Relaxed structures: Im-3m Na(110) on P63/mmc Re(10-10)

4 cells of Na(110) on 4 of Re(10-10), with [1-11] along [2-42-3]; the film is strained by +2.3% and −3.4% in the plane and +0.0% along its normal. The learned potential PET-MAD placed the film on the substrate, for up to three pairs of terminations. DFT then relaxed up to 6 Å on each side of the interface, with the rest of the substrate held and the rest of the film rigid, and the same atoms of each slab alone.

The interface (Na16Re40), relaxed in r2SCAN+rVV10:
56
Lattice="5.502 4.4478 0 -5.502 4.4478 0 0 0 34.56" pbc="T T F"
Re -2.75 3.332 6.537
Re 0.001 3.332 6.537
Re 2.752 3.332 6.537
Re 0.001 7.78 6.537
Re -4.128 5.558 7.18
Re -1.377 5.558 7.18
Re 1.374 5.558 7.18
Re 4.125 5.558 7.18
Re -1.376 3.332 8.759
Re 1.375 3.332 8.759
Re -1.376 7.78 8.759
Re 1.375 7.78 8.759
Re 0 1.11 9.572
Re -2.751 5.558 9.572
Re 0 5.558 9.572
Re 2.751 5.558 9.572
Re -2.751 3.336 11.179
Re 0 3.336 11.179
Re 2.751 3.336 11.179
Re 0 7.784 11.179
Re -1.375 1.112 11.957
Re -4.125 5.559 11.958
Re -1.374 5.559 11.956
Re 1.374 5.56 11.956
Re -1.368 3.337 13.558
Re 1.371 3.337 13.559
Re -1.374 7.782 13.555
Re 1.374 7.782 13.553
Re 0.002 1.117 14.335
Re -0.002 5.549 14.349
Re -2.742 5.564 14.337
Re 2.745 5.556 14.33
Re -2.759 3.347 15.908
Re 2.755 3.334 15.922
Re -0.002 7.762 15.927
Re 0.001 3.351 15.96
Re -4.123 5.536 16.617
Re 1.402 5.574 16.642
Re 4.119 5.554 16.614
Re -1.378 5.572 16.66
Na -2.211 3.169 18.919
Na 2.262 2.854 18.976
Na -0.151 8.704 19.102
Na 0.241 5.438 19.461
Na 2.841 5.095 21.993
Na 0.056 2.832 22.074
Na -4.046 3.913 22.144
Na -1.451 6.243 22.188
Na 2.099 2.303 24.951
Na -2.027 3.415 24.951
Na 4.85 4.527 24.951
Na 0.724 5.639 24.951
Na 0.036 2.863 27.907
Na -4.09 3.975 27.907
Na 2.787 5.087 27.907
Na -1.339 6.199 27.907

The strained slab of Im-3m Na(110) alone (Na16), relaxed in r2SCAN+rVV10:
16
Lattice="5.502 4.4478 0 -5.502 4.4478 0 0 0 22.4" pbc="T T F"
Na 2.128 2.301 6.948
Na 0.757 5.639 6.944
Na -1.994 3.414 6.959
Na 4.882 4.523 6.955
Na 0.071 2.862 9.71
Na -4.058 3.978 9.71
Na 2.815 5.089 9.704
Na -1.306 6.199 9.703
Na 2.134 2.305 12.64
Na -1.993 3.417 12.64
Na 4.885 4.529 12.64
Na 0.758 5.64 12.64
Na 0.07 2.865 15.596
Na -4.056 3.977 15.596
Na 2.821 5.089 15.596
Na -1.305 6.2 15.596
